Relaxed structures: Pnma Fe3C(010) on P63/mmc Ru(0001)

1 cell of Fe3C(010) on 4 of Ru(0001), with [001] along [1-100]; the film is strained by +4.5% and +3.0% in the plane and −4.1% along its normal. The learned potential PET-MAD placed the film on the substrate, for up to three pairs of terminations. DFT then relaxed up to 6 Å on each side of the interface, with the rest of the substrate held and the rest of the film rigid, and the same atoms of each slab alone.

The interface (8 C, 24 Fe and 24 Ru atoms), relaxed in r2SCAN+rVV10:
56
Lattice="0 4.6751 0 -5.3983 0 0 0 0 38.4" pbc="T T F"
Ru -5.397 1.557 7.349
Ru -2.698 1.557 7.349
Ru -4.048 3.895 7.349
Ru -1.349 3.895 7.349
Ru -4.049 0.779 9.401
Ru -1.349 0.779 9.401
Ru -2.699 3.117 9.401
Ru 0 3.117 9.401
Ru -2.7 1.557 11.553
Ru -0.001 1.557 11.553
Ru -4.049 3.895 11.553
Ru -1.35 3.895 11.553
Ru -4.064 0.774 13.701
Ru -1.366 0.775 13.702
Ru -2.712 3.12 13.683
Ru -0.012 3.12 13.684
Ru -2.729 1.544 15.827
Ru -0.03 1.544 15.822
Ru -4.069 3.86 15.824
Ru -1.378 3.86 15.825
Ru -4.107 0.708 17.89
Ru -1.386 0.716 17.892
Ru -0.03 3.14 17.942
Ru -2.725 3.135 17.96
Fe -2.794 1.372 19.846
Fe -0.083 1.525 19.852
Fe -4.143 3.762 20.288
Fe -1.426 3.833 20.268
C -2.608 0.114 21.579
C -5.3 2.823 21.618
Fe -4.243 1.161 21.797
Fe -1.539 1.775 21.777
Fe -3.51 3.4 22.694
Fe -0.811 4.232 22.69
Fe -2.74 1.012 23.66
Fe -0.053 1.951 23.66
C -1.109 0.6 24.82
C -3.808 2.354 24.82
Fe -1.991 3.408 24.82
Fe -4.691 4.221 24.82
Fe -2.73 1.068 25.999
Fe -0.031 1.886 25.999
Fe -3.538 3.405 26.766
Fe -0.839 4.223 26.766
C -2.46 0.016 27.946
Fe -4.277 1.07 27.946
Fe -1.578 1.883 27.946
C -5.16 2.937 27.946
Fe -3.538 3.405 29.125
Fe -0.839 4.223 29.125
Fe -2.73 1.068 29.892
Fe -0.031 1.886 29.892
C -1.109 0.6 31.072
C -3.808 2.354 31.072
Fe -1.991 3.408 31.072
Fe -4.691 4.221 31.072

The strained slab of Pnma Fe3C(010) alone (8 C and 24 Fe atoms), relaxed in r2SCAN+rVV10:
32
Lattice="0 4.6751 0 -5.3983 0 0 0 0 25.6" pbc="T T F"
Fe -3.037 0.843 7.083
Fe -0.34 1.785 7.082
Fe -3.791 3.25 7.847
Fe -1.091 4.053 7.847
Fe -4.534 0.929 8.976
Fe -1.835 1.699 8.977
C -0.054 2.719 9.065
C -2.753 4.584 9.066
Fe -3.815 3.216 10.221
Fe -1.116 4.087 10.221
Fe -3.01 0.874 10.99
Fe -0.31 1.754 10.99
C -1.376 0.437 12.21
C -4.075 2.191 12.21
Fe -2.259 3.245 12.21
Fe -4.958 4.058 12.21
Fe -2.998 0.905 13.39
Fe -0.298 1.723 13.39
Fe -3.806 3.242 14.157
Fe -1.106 4.06 14.157
Fe -4.545 0.907 15.336
Fe -1.845 1.72 15.336
C -0.029 2.774 15.336
C -2.728 4.528 15.336
Fe -3.806 3.242 16.516
Fe -1.106 4.06 16.516
Fe -2.998 0.905 17.282
Fe -0.298 1.723 17.282
C -1.376 0.437 18.462
C -4.075 2.191 18.462
Fe -2.259 3.245 18.462
Fe -4.958 4.058 18.462

The interface (8 C, 24 Fe and 24 Ru atoms), relaxed in r2SCAN+rVV10:
56
Lattice="0 4.6751 0 -5.3983 0 0 0 0 38.4" pbc="T T F"
Ru -5.397 1.557 7.13
Ru -2.698 1.557 7.13
Ru -4.048 3.895 7.13
Ru -1.349 3.895 7.13
Ru -4.049 0.779 9.182
Ru -1.349 0.779 9.182
Ru -2.699 3.117 9.182
Ru 0 3.117 9.182
Ru -2.7 1.557 11.334
Ru -0.001 1.557 11.334
Ru -4.049 3.895 11.334
Ru -1.35 3.895 11.334
Ru -4.058 0.777 13.484
Ru -1.362 0.774 13.487
Ru -2.702 3.124 13.465
Ru -0.002 3.126 13.466
Ru -2.717 1.555 15.615
Ru -0.021 1.565 15.584
Ru -4.045 3.861 15.607
Ru -1.359 3.863 15.606
Ru -4.114 0.739 17.628
Ru -1.363 0.724 17.657
Ru -5.398 3.153 17.728
Ru -2.707 3.141 17.761
Fe -0.189 1.575 19.64
Fe -2.846 1.112 19.652
Fe -0.9 3.96 20.246
Fe -3.613 3.378 20.306
C -4.476 0.421 20.825
C -1.772 2.266 20.827
Fe -2.787 0.888 21.947
Fe -0.079 1.794 21.938
Fe -1.97 3.26 22.598
Fe -4.668 4.082 22.595
C -0.337 2.755 23.842
C -3.034 4.577 23.847
Fe -1.246 0.929 23.871
Fe -3.95 1.727 23.881
Fe -1.971 3.252 25.036
Fe -4.67 4.07 25.036
Fe -2.779 0.915 25.803
Fe -0.08 1.733 25.803
C -4.4 0.447 26.983
C -1.701 2.201 26.983
Fe -3.518 3.255 26.983
Fe -0.819 4.068 26.983
Fe -2.779 0.915 28.162
Fe -0.08 1.733 28.162
Fe -1.971 3.252 28.929
Fe -4.67 4.07 28.929
Fe -1.232 0.917 30.109
Fe -3.931 1.73 30.109
C -0.35 2.784 30.109
C -3.049 4.538 30.109
Fe -1.971 3.252 31.288
Fe -4.67 4.07 31.288

The strained slab of Pnma Fe3C(010) alone (8 C and 24 Fe atoms), relaxed in r2SCAN+rVV10:
32
Lattice="0 4.6751 0 -5.3983 0 0 0 0 25.6" pbc="T T F"
Fe -3.04 0.968 6.996
Fe -0.342 1.62 6.997
C -4.558 0.298 8.023
C -1.859 2.291 8.022
Fe -3.625 3.229 7.969
Fe -0.926 4.035 7.971
Fe -2.797 0.867 9.262
Fe -0.098 1.722 9.262
Fe -2.027 3.211 10.011
Fe -4.726 4.052 10.011
Fe -1.306 0.911 11.232
Fe -4.005 1.677 11.232
C -0.378 2.71 11.218
C -3.077 4.553 11.218
Fe -2.025 3.223 12.417
Fe -4.724 4.041 12.417
Fe -2.833 0.885 13.183
Fe -0.134 1.703 13.183
C -4.454 0.417 14.363
C -1.755 2.171 14.363
Fe -3.572 3.225 14.363
Fe -0.873 4.038 14.363
Fe -2.833 0.885 15.543
Fe -0.134 1.703 15.543
Fe -2.025 3.223 16.309
Fe -4.724 4.041 16.309
Fe -1.286 0.888 17.489
Fe -3.985 1.701 17.489
C -0.404 2.755 17.489
C -3.103 4.509 17.489
Fe -2.025 3.223 18.669
Fe -4.724 4.041 18.669

The interface (8 C, 24 Fe and 24 Ru atoms), relaxed in r2SCAN+rVV10:
56
Lattice="0 4.6751 0 -5.3983 0 0 0 0 38.4" pbc="T T F"
Ru -5.397 1.557 7.314
Ru -2.698 1.557 7.314
Ru -4.048 3.895 7.314
Ru -1.349 3.895 7.314
Ru -4.049 0.779 9.367
Ru -1.349 0.779 9.367
Ru -2.699 3.117 9.367
Ru 0 3.117 9.367
Ru -2.7 1.557 11.518
Ru -0.001 1.557 11.518
Ru -4.049 3.895 11.518
Ru -1.35 3.895 11.518
Ru -2.725 3.125 13.649
Ru -4.077 0.796 13.656
Ru -1.362 0.802 13.651
Ru -0.017 3.125 13.655
Ru -1.4 3.912 15.739
Ru -2.736 1.527 15.752
Ru -0.027 1.528 15.832
Ru -4.1 3.929 15.767
Ru -2.768 3.09 17.79
Ru -0.05 3.122 17.803
Ru -1.421 0.764 17.924
Ru -4.166 0.754 18.154
C -2.529 1.755 19.381
C -5.115 4.514 19.748
Fe -1.497 3.584 19.837
Fe -4.165 2.829 19.973
Fe -0.789 1.355 20.508
Fe -3.435 0.576 20.789
Fe -2.615 3.029 21.802
Fe -0.006 3.835 21.755
Fe -4.699 1.548 22.715
Fe -1.948 0.817 22.807
C -3.722 4.455 22.89
C -1.029 2.621 23.041
Fe -2.708 3.121 24.13
Fe -5.381 4.002 24.101
Fe -3.504 0.822 24.862
Fe -0.805 1.639 24.862
C -5.125 0.353 26.041
C -2.426 2.107 26.041
Fe -4.243 3.161 26.041
Fe -1.544 3.975 26.041
Fe -3.504 0.822 27.221
Fe -0.805 1.639 27.221
Fe -2.696 3.159 27.988
Fe -5.395 3.977 27.988
Fe -1.957 0.824 29.167
Fe -4.656 1.637 29.167
C -1.075 2.691 29.167
C -3.774 4.445 29.167
Fe -2.696 3.159 30.347
Fe -5.395 3.977 30.347
Fe -3.504 0.822 31.114
Fe -0.805 1.639 31.114

The strained slab of Pnma Fe3C(010) alone (8 C and 24 Fe atoms), relaxed in r2SCAN+rVV10:
32
Lattice="0 4.6751 0 -5.3983 0 0 0 0 25.6" pbc="T T F"
Fe -4.34 3.01 7.168
Fe -1.642 3.855 7.168
C -5.285 0.039 7.315
C -2.586 2.151 7.315
Fe -3.624 0.685 8.076
Fe -0.924 1.505 8.075
Fe -2.758 3.065 9.113
Fe -0.059 3.799 9.113
Fe -2.066 0.721 10.147
Fe -4.765 1.468 10.148
C -1.143 2.501 10.283
C -3.842 4.364 10.283
Fe -2.8 2.995 11.461
Fe -0.101 3.869 11.461
Fe -3.607 0.685 12.21
Fe -0.907 1.503 12.21
C -5.228 0.217 13.39
C -2.529 1.971 13.39
Fe -4.346 3.025 13.39
Fe -1.646 3.839 13.39
Fe -3.607 0.685 14.569
Fe -0.907 1.503 14.569
Fe -2.799 3.023 15.336
Fe -0.1 3.841 15.336
Fe -2.06 0.688 16.516
Fe -4.759 1.501 16.516
C -1.177 2.555 16.516
C -3.876 4.309 16.516
Fe -2.799 3.023 17.695
Fe -0.1 3.841 17.695
Fe -3.607 0.685 18.462
Fe -0.907 1.503 18.462
